Relaxed structures: P63/mmc Mg(10-10) on Fd-3m NdPt2(111)

3 cells of Mg(10-10) on 2 of NdPt2(111), with [0001] along [10-1]; the film is strained by +4.5% and +0.6% in the plane and −1.1% along its normal. The learned potential PET-MAD placed the film on the substrate, for up to three pairs of terminations. DFT then relaxed up to 6 Å on each side of the interface, with the rest of the substrate held and the rest of the film rigid, and the same atoms of each slab alone.

The interface (Mg30Nd12Pt24), relaxed in r2SCAN+rVV10:
66
Lattice="5.473 0 0 0 9.4795 0 0 0 40.32" pbc="T T F"
Nd 5.472 0.01 7.221
Nd 2.735 4.749 7.221
Pt 2.743 0.013 8.746
Pt 1.388 2.369 8.749
Pt 4.107 2.363 8.741
Pt 0.006 4.753 8.746
Pt 1.37 7.103 8.741
Pt 4.125 7.109 8.749
Nd 0.001 0.004 10.511
Nd 2.738 4.744 10.511
Pt 0 3.16 11.031
Pt 2.736 7.899 11.031
Nd 2.734 1.583 11.596
Nd 5.471 6.323 11.596
Pt 0 1.58 13.295
Pt 1.368 3.95 13.295
Pt 4.105 3.95 13.295
Pt 2.736 6.32 13.295
Pt 1.368 8.69 13.295
Pt 4.105 8.69 13.295
Nd 2.725 1.555 14.939
Nd 5.46 6.332 14.964
Pt 2.701 4.761 15.52
Pt 0.048 9.466 15.501
Nd 5.459 3.168 16.031
Nd 2.717 7.878 16.18
Pt 4.077 0.797 17.6
Pt 2.732 3.156 17.691
Pt 4.077 5.5 17.745
Pt 5.423 7.86 17.706
Pt 1.371 0.738 17.794
Pt 1.356 5.516 17.841
Nd 0.18 3.133 19.333
Nd 2.422 7.732 19.701
Mg 5.126 9.443 19.86
Pt 2.95 1.653 19.956
Pt 5.182 6.405 20.089
Mg 2.987 4.53 20.302
Mg 1.56 0.894 21.969
Mg 4.245 2.084 22.235
Mg 0.176 4.974 22.248
Mg 5.042 7.87 22.332
Mg 2.741 5.404 23.962
Mg 2.478 8.491 24.155
Mg 2.269 2.305 24.416
Mg 5.183 0.525 24.909
Mg 5.122 3.71 25.041
Mg 5.332 6.821 25.121
Mg 2.509 0.613 26.898
Mg 2.509 3.773 26.898
Mg 2.509 6.933 26.898
Mg 5.245 2.193 27.795
Mg 5.245 5.353 27.795
Mg 5.245 8.513 27.795
Mg 2.512 2.194 29.649
Mg 2.512 5.354 29.649
Mg 2.512 8.514 29.649
Mg 5.25 0.613 30.45
Mg 5.25 3.773 30.45
Mg 5.25 6.933 30.45
Mg 2.515 0.611 32.412
Mg 2.515 3.771 32.412
Mg 2.515 6.931 32.412
Mg 5.252 2.192 33.095
Mg 5.252 5.352 33.095
Mg 5.252 8.512 33.095

The strained slab of P63/mmc Mg(10-10) alone (Mg30), relaxed in r2SCAN+rVV10:
30
Lattice="5.473 0 0 0 9.4795 0 0 0 25.6" pbc="T T F"
Mg 2.531 0.647 7.052
Mg 2.531 3.807 7.052
Mg 2.531 6.967 7.052
Mg 5.267 2.226 7.736
Mg 5.267 5.386 7.736
Mg 5.267 8.546 7.736
Mg 2.527 2.228 9.696
Mg 2.527 5.388 9.696
Mg 2.527 8.548 9.696
Mg 5.261 0.649 10.498
Mg 5.261 3.809 10.498
Mg 5.261 6.968 10.498
Mg 2.522 0.648 12.351
Mg 2.522 3.807 12.351
Mg 2.522 6.967 12.351
Mg 5.258 2.228 13.247
Mg 5.258 5.387 13.247
Mg 5.258 8.547 13.247
Mg 2.526 2.228 15.102
Mg 2.526 5.388 15.102
Mg 2.526 8.548 15.102
Mg 5.263 0.647 15.903
Mg 5.263 3.807 15.903
Mg 5.263 6.967 15.903
Mg 2.528 0.645 17.864
Mg 2.528 3.805 17.864
Mg 2.528 6.965 17.864
Mg 5.265 2.226 18.548
Mg 5.265 5.386 18.548
Mg 5.265 8.546 18.548

The interface (Mg30Nd12Pt24), relaxed in r2SCAN+rVV10:
66
Lattice="5.473 0 0 0 9.4795 0 0 0 40.32" pbc="T T F"
Pt 0.013 3.182 7.238
Pt 2.749 7.921 7.238
Nd 2.734 1.586 7.518
Nd 5.471 6.325 7.518
Pt 5.465 1.581 9.46
Pt 1.375 3.941 9.469
Pt 4.109 3.956 9.465
Pt 2.729 6.321 9.46
Pt 1.373 8.696 9.465
Pt 4.111 8.681 9.469
Nd 2.735 1.58 11.069
Nd 5.472 6.319 11.069
Pt 2.736 4.738 11.703
Pt 5.472 9.477 11.703
Nd 5.469 3.16 12.261
Nd 2.733 7.899 12.261
Pt 1.368 0.79 13.949
Pt 4.105 0.79 13.949
Pt 2.736 3.16 13.949
Pt 1.368 5.53 13.949
Pt 4.105 5.53 13.949
Pt 0 7.9 13.949
Nd 2.737 7.934 15.647
Nd 0 3.123 15.677
Pt 2.737 1.6 16.188
Pt 0 6.297 16.166
Nd 2.737 4.775 16.551
Nd 0.001 9.46 16.729
Pt 2.737 0.031 18.437
Pt 0 4.75 18.448
Pt 1.347 7.137 18.41
Pt 4.127 7.137 18.41
Pt 1.364 2.348 18.452
Pt 4.11 2.348 18.452
Nd 2.736 4.667 19.666
Nd 0 0.144 20.061
Mg 2.737 7.864 20.556
Mg 0 6.367 20.804
Mg 0 3.288 20.879
Mg 2.736 1.675 21.761
Mg 2.736 5.405 22.65
Mg 1.341 8.284 23.147
Mg 4.134 8.28 23.152
Mg 5.472 1.789 23.742
Mg 5.472 5.164 24.017
Mg 2.735 3.492 24.951
Mg 2.735 0.502 25.132
Mg 2.733 6.659 25.255
Mg 5.47 0.364 26.842
Mg 5.47 3.524 26.842
Mg 5.47 6.684 26.842
Mg 2.734 1.944 27.738
Mg 2.734 5.104 27.738
Mg 2.734 8.264 27.738
Mg 0.001 1.945 29.592
Mg 0.001 5.105 29.592
Mg 0.001 8.265 29.592
Mg 2.739 0.364 30.394
Mg 2.739 3.524 30.394
Mg 2.739 6.684 30.394
Mg 0.004 0.362 32.355
Mg 0.004 3.522 32.355
Mg 0.004 6.682 32.355
Mg 2.741 1.943 33.038
Mg 2.741 5.103 33.038
Mg 2.741 8.263 33.038

The interface (Mg30Nd12Pt24), relaxed in r2SCAN+rVV10:
66
Lattice="5.473 0 0 0 9.4795 0 0 0 38.4" pbc="T T F"
Pt 2.736 0.031 6.701
Pt 1.391 2.363 6.697
Pt 4.085 2.362 6.697
Pt 0 4.771 6.701
Pt 1.349 7.101 6.697
Pt 4.128 7.102 6.697
Nd 5.471 0.003 7.79
Nd 2.734 4.742 7.79
Pt 5.472 3.158 8.901
Pt 2.735 7.897 8.901
Nd 2.733 1.581 9.387
Nd 5.47 6.321 9.387
Pt 0 1.58 11.115
Pt 1.368 3.95 11.115
Pt 4.105 3.95 11.115
Pt 2.736 6.32 11.115
Pt 1.368 8.69 11.115
Pt 4.105 8.69 11.115
Nd 2.736 1.58 12.79
Nd 0 6.32 12.79
Pt 5.472 0 13.327
Pt 2.736 4.733 13.321
Nd 0 3.162 13.813
Nd 2.737 7.908 13.848
Pt 1.364 5.558 15.548
Pt 4.109 5.558 15.548
Pt 1.39 0.803 15.567
Pt 4.083 0.802 15.569
Pt 2.736 3.157 15.574
Pt 0.001 7.91 15.573
Nd 5.469 3.215 17.052
Nd 2.742 7.882 17.189
Pt 5.471 6.329 17.892
Nd 0.007 0.15 18.091
Pt 2.737 1.587 18.056
Nd 2.73 4.714 18.139
Mg 5.452 4.818 20.155
Mg 1.403 2.311 20.348
Mg 4.092 2.264 20.335
Mg 5.433 7.529 20.263
Mg 2.711 9.143 20.494
Mg 2.703 6.079 21.144
Mg 5.462 0.102 22.474
Mg 5.454 3.242 22.864
Mg 5.449 6.31 22.915
Mg 2.723 1.564 23.396
Mg 2.717 7.938 23.587
Mg 2.716 4.678 23.721
Mg 5.452 1.59 25.455
Mg 5.452 4.75 25.455
Mg 5.452 7.91 25.455
Mg 2.715 0.01 26.351
Mg 2.715 3.17 26.351
Mg 2.715 6.33 26.351
Mg 5.455 0.011 28.206
Mg 5.455 3.171 28.206
Mg 5.455 6.33 28.206
Mg 2.72 1.59 29.007
Mg 2.72 4.75 29.007
Mg 2.72 7.909 29.007
Mg 5.458 1.588 30.968
Mg 5.458 4.748 30.968
Mg 5.458 7.908 30.968
Mg 2.722 0.009 31.652
Mg 2.722 3.169 31.652
Mg 2.722 6.328 31.652
